Relaxed surfaces of WMoO6 (P2/m)

Miller indices refer to the conventional cell with roughly a = 7.8 Å, b = 3.7 Å, c = 7.8 Å, beta = 90.3°. A slab's termination, or an adsorbate's site, needn't be the most stable one. Unless it was free, the lattice is the bulk crystal's, which may come from another functional.

A (001) slab (4 Mo, 24 O and 4 W atoms), relaxed in r2SCAN+U with the first 14 atoms held:
32
Lattice="3.7203 0 0 0 7.6333 0 0 0 30.2605" pbc="T T F"
O 0 3.828 12.899
W 0 5.593 12.946
O 1.86 1.962 13.16
O 1.86 5.799 13.244
Mo 0 1.771 13.44
O 0 0.017 13.495
O 0 2.17 15.133
O 0 5.463 15.127
Mo 0 5.863 16.82
O 0 7.617 16.765
O 1.86 1.835 17.017
O 1.86 5.671 17.101
W 0 2.041 17.314
O 0 3.805 17.362
O 0 5.459 7.274
Mo 0 5.778 8.91
O 0 7.609 8.895
O 1.86 1.754 9.103
O 0 3.641 9.335
O 1.86 5.596 9.271
W 0 1.873 9.538
O 0 1.623 11.243
O 0 5.959 11.241
O 0 1.674 19.02
O 0 6.01 19.017
W 0 5.761 20.722
O 0 3.992 20.925
O 1.86 2.037 20.99
O 1.86 5.88 21.157
O 0 0.024 21.366
Mo 0 1.855 21.351
O 0 2.174 22.986

A (100) slab (4 Mo, 24 O and 4 W atoms), relaxed in r2SCAN+U with the first 14 atoms held:
32
Lattice="3.7203 0 0 0 7.7571 0 0 0 29.9624" pbc="T T F"
O 0 7.742 12.811
W 0 2.166 12.948
O 1.86 5.768 13.013
O 1.86 1.867 13.153
Mo 0 6.048 13.205
O 0 3.87 13.349
O 0 1.61 15.003
O 0 6.097 14.959
O 0 3.836 16.614
Mo 0 1.659 16.757
O 1.86 5.839 16.81
O 1.86 1.939 16.95
W 0 5.541 17.014
O 0 7.721 17.151
O 0 1.804 7.252
Mo 0 1.761 8.919
O 0 4.002 8.877
O 1.86 5.922 8.979
O 1.86 2.02 9.232
O 0 7.718 9.201
W 0 5.688 9.391
O 0 5.537 11.111
O 0 2.202 11.194
O 0 5.505 18.769
O 0 2.17 18.852
W 0 2.019 20.572
O 1.86 5.686 20.731
O 0 7.746 20.761
O 1.86 1.784 20.984
Mo 0 5.945 21.043
O 0 3.704 21.086
O 0 5.902 22.71

A (110) slab (8 Mo, 48 O and 8 W atoms), relaxed in r2SCAN+U with the first 22 atoms held:
64
Lattice="7.7571 0 0 -0.0252 8.4916 0 0 0 28.0978" pbc="T T F"
W 2.166 8.294 11.595
O -0.015 8.171 11.655
O 2.219 6.708 12.368
O 5.513 6.673 12.385
O -0.01 5.211 13.098
O 5.793 0.676 13.239
O 1.893 0.801 13.178
W 5.566 5.088 13.158
O 3.862 4.727 13.334
Mo 1.684 4.857 13.271
O 1.635 3.28 14.039
O 6.122 3.24 14.059
Mo 6.073 1.663 14.827
O 3.895 1.792 14.764
W 2.191 1.432 14.94
O 5.865 5.719 14.92
O 1.964 5.844 14.859
O 0.01 1.309 15
O 2.219 8.338 15.713
O 5.513 8.303 15.729
O -0.01 6.841 16.442
W 5.566 6.718 16.502
O 2.602 7.009 7.037
O 5.125 7.136 7.074
O 7.717 6.306 7.813
O 1.795 2.401 8.24
O 5.828 2.34 8.3
W 1.724 6.454 8.372
Mo 5.954 6.507 8.374
O 5.324 4.919 8.842
O 2.341 4.891 8.871
Mo 1.649 3.052 9.784
W 5.567 3.143 9.788
O 7.704 3.609 9.784
O 1.861 7.611 9.754
O 5.831 7.586 9.767
O 3.823 2.985 10.021
O 1.592 1.538 10.752
O 6.092 1.562 10.798
O 3.91 0.083 11.359
O 5.81 4.182 11.566
O 1.95 4.278 11.589
Mo 6.032 8.464 11.63
O 5.807 2.242 16.509
O 1.947 2.338 16.531
Mo 1.7 6.547 16.468
O 3.847 6.437 16.739
O 1.665 4.958 17.3
O 6.165 4.982 17.346
O 3.934 3.535 18.076
O 0.053 2.911 18.313
W 2.19 3.376 18.31
Mo 6.108 3.468 18.314
O 1.9 7.426 18.331
O 5.871 7.4 18.344
O 5.416 1.629 19.227
O 2.433 1.6 19.256
Mo 1.803 0.013 19.723
W 6.033 0.066 19.726
O 1.929 4.179 19.798
O 5.962 4.118 19.857
O 0.041 0.214 20.285
O 2.606 7.875 21.024
O 5.13 8.003 21.061

A (010) slab (6 Mo, 36 O and 6 W atoms), relaxed in r2SCAN+U with the first 20 atoms held:
48
Lattice="7.6333 0 0 0.0256 7.757 0 0 0 25.901" pbc="T T F"
O 1.835 1.887 11.09
O 5.671 1.971 11.09
O 1.988 5.786 11.09
O 5.824 5.871 11.09
O 2.17 0.003 12.951
O 7.617 1.635 12.951
Mo 5.863 1.69 12.951
W 2.041 2.184 12.951
O 3.805 2.231 12.951
O 1.645 3.89 12.951
O 6.014 3.867 12.951
O 3.854 5.526 12.951
W 5.618 5.573 12.951
O 0.042 6.122 12.951
Mo 1.796 6.067 12.951
O 5.489 7.754 12.951
O 1.835 1.887 14.811
O 5.671 1.971 14.811
O 1.988 5.786 14.811
O 5.824 5.871 14.811
O 5.604 2.046 7.33
O 2.055 5.711 7.33
O 0.071 1.878 8.949
O 7.588 5.879 8.949
O 1.881 0.05 8.982
Mo 5.828 1.747 8.963
Mo 1.831 6.01 8.963
O 5.778 7.707 8.982
O 3.722 1.886 9.084
O 1.875 3.829 9.14
O 5.784 3.928 9.14
O 3.937 5.871 9.084
W 1.957 2.076 9.338
W 5.702 5.681 9.338
Mo 5.79 1.793 16.557
Mo 1.868 5.964 16.557
O 5.692 0.054 16.755
O 7.552 1.96 16.779
O 0.107 5.797 16.779
O 1.967 7.703 16.755
O 3.88 1.983 16.884
W 2.014 2.133 16.921
O 5.725 3.817 16.89
O 1.934 3.94 16.89
W 5.645 5.624 16.921
O 3.779 5.774 16.884
O 1.804 1.848 18.583
O 5.855 5.909 18.583

A (011) slab (8 Mo, 48 O and 8 W atoms), relaxed in r2SCAN+U with the first 22 atoms held:
64
Lattice="7.6333 0 0 0.0256 8.603 0 0 0 28.1552" pbc="T T F"
W 2.041 0.361 11.668
O 3.805 0.403 11.688
O 1.645 1.899 12.405
O 6.014 1.878 12.395
O 3.854 3.373 13.113
W 5.618 3.416 13.133
O 1.86 7.891 13.216
Mo 1.796 3.862 13.347
O 5.697 7.967 13.253
O 0.042 3.911 13.371
O 2.196 5.388 14.079
O 5.489 5.382 14.076
Mo 5.888 6.909 14.808
O 7.642 6.859 14.785
O 1.988 2.804 14.903
O 5.824 2.88 14.939
W 2.066 7.355 15.022
O 3.83 7.397 15.043
O 6.014 0.269 15.75
O 1.645 0.29 15.76
O 3.854 1.765 16.467
W 5.618 1.807 16.488
O 5.008 1.43 6.997
O 2.634 1.778 6.993
O 7.602 1.617 7.843
O 1.806 6.289 8.271
O 5.751 6.286 8.309
Mo 5.847 1.89 8.358
W 1.692 2.027 8.377
O 5.638 3.609 8.78
O 1.832 3.689 8.889
W 5.558 5.383 9.747
O 2.109 0.933 9.752
O 5.445 0.888 9.754
Mo 1.739 5.641 9.819
O 3.773 5.252 9.858
O 7.59 5.326 9.978
O 5.564 7.032 10.826
O 1.973 7.118 10.79
O 7.578 0.102 11.318
Mo 5.847 0.002 11.604
O 1.962 4.356 11.636
O 5.764 4.384 11.571
O 5.723 6.415 16.519
Mo 1.812 2.165 16.551
O 1.92 6.387 16.584
O 0.081 2.065 16.837
O 2.12 3.739 17.329
O 5.711 3.653 17.365
O 0.094 5.445 18.177
Mo 5.946 5.13 18.336
O 3.911 5.519 18.297
O 5.55 1.234 18.403
O 2.214 1.28 18.401
W 2.127 5.388 18.408
O 5.852 7.081 19.266
O 2.046 7.162 19.375
W 5.967 0.141 19.778
Mo 1.812 0.278 19.797
O 1.933 4.485 19.846
O 5.878 4.482 19.885
O 0.057 0.55 20.312
O 5.025 0.389 21.162
O 2.651 0.737 21.158

A (20-1) slab (8 Mo, 48 O and 8 W atoms), relaxed in r2SCAN+U with the first 22 atoms held:
64
Lattice="3.7203 0 0 0 17.3129 0 0 0 27.9157" pbc="T T F"
O 0 0.3 11.539
Mo 0 13.197 11.621
O 0 14.891 12.015
O 0 5.996 12.481
Mo 0 7.691 12.874
O 0 3.274 12.957
W 0 16.788 13.099
O 1.86 7.857 13.171
O 0 12.467 13.217
O 1.86 16.43 13.151
O 0 9.709 13.706
O 0 0.828 14.21
O 1.86 2.679 14.745
O 0 15.382 14.698
W 0 11.062 14.817
O 1.86 11.42 14.765
Mo 0 2.846 15.041
O 0 7.263 14.959
O 0 4.54 15.435
O 0 12.959 15.901
Mo 0 14.653 16.295
O 0 10.236 16.377
O 0 12.973 7.304
O 0 6.871 7.498
O 1.86 14.922 7.53
O 0 1.793 7.807
W 0 14.681 8.008
O 0 9.61 8.322
O 1.86 11.587 8.347
W 0 11.315 8.59
O 0 16.538 8.56
Mo 0 7.283 9.116
Mo 0 0.997 9.266
O 1.86 7.733 9.322
O 1.86 0.914 9.611
O 0 14.086 9.613
O 0 5.7 9.907
O 0 2.786 10.278
O 0 11.487 10.347
O 0 8.279 11.243
O 1.86 4.46 11.344
O 1.86 13.048 11.284
W 0 4.158 11.432
W 0 6.378 16.483
O 1.86 6.077 16.571
O 1.86 14.801 16.632
O 0 2.258 16.673
O 0 7.751 17.638
O 0 16.363 17.569
O 0 4.836 18.009
O 1.86 9.622 18.305
O 0 13.764 18.303
O 1.86 2.804 18.594
Mo 0 9.54 18.649
Mo 0 3.254 18.8
W 0 16.535 19.326
O 0 11.312 19.356
O 0 0.927 19.594
O 1.86 16.262 19.568
W 0 13.169 19.907
O 0 8.744 20.108
O 0 3.666 20.418
O 1.86 12.927 20.386
O 0 14.877 20.611

A (010) slab (6 Mo, 36 O and 6 W atoms), relaxed in r2SCAN+U with the first 20 atoms held:
48
Lattice="7.6333 0 0 0.0256 7.757 0 0 0 25.901" pbc="T T F"
O 1.835 1.887 11.09
O 5.671 1.971 11.09
O 1.988 5.786 11.09
O 5.824 5.871 11.09
O 2.17 0.003 12.951
O 7.617 1.635 12.951
Mo 5.863 1.69 12.951
W 2.041 2.184 12.951
O 3.805 2.231 12.951
O 1.645 3.89 12.951
O 6.014 3.867 12.951
O 3.854 5.526 12.951
W 5.618 5.573 12.951
O 0.042 6.122 12.951
Mo 1.796 6.067 12.951
O 5.489 7.754 12.951
O 1.835 1.887 14.811
O 5.671 1.971 14.811
O 1.988 5.786 14.811
O 5.824 5.871 14.811
O 1.795 1.983 7.345
O 2.038 5.925 7.292
O 7.541 5.973 8.9
O 5.722 0.094 9.016
O 3.914 2.077 9.005
W 2.004 2.206 9.022
O 5.756 3.951 9.027
O 3.99 5.959 9.008
Mo 1.869 6.076 8.95
O 7.519 2.055 9.113
O 1.918 0.06 9.199
O 1.916 3.983 9.175
Mo 5.77 1.818 9.342
W 5.739 5.695 9.322
W 1.92 2.062 16.579
Mo 1.889 5.939 16.559
O 5.743 3.775 16.726
O 5.741 7.697 16.702
O 0.14 5.702 16.788
O 3.669 1.798 16.893
O 1.903 3.806 16.874
W 5.655 5.551 16.879
O 3.745 5.68 16.896
O 1.937 7.663 16.885
Mo 5.79 1.681 16.951
O 0.118 1.784 17.001
O 5.621 1.832 18.609
O 5.863 5.774 18.556
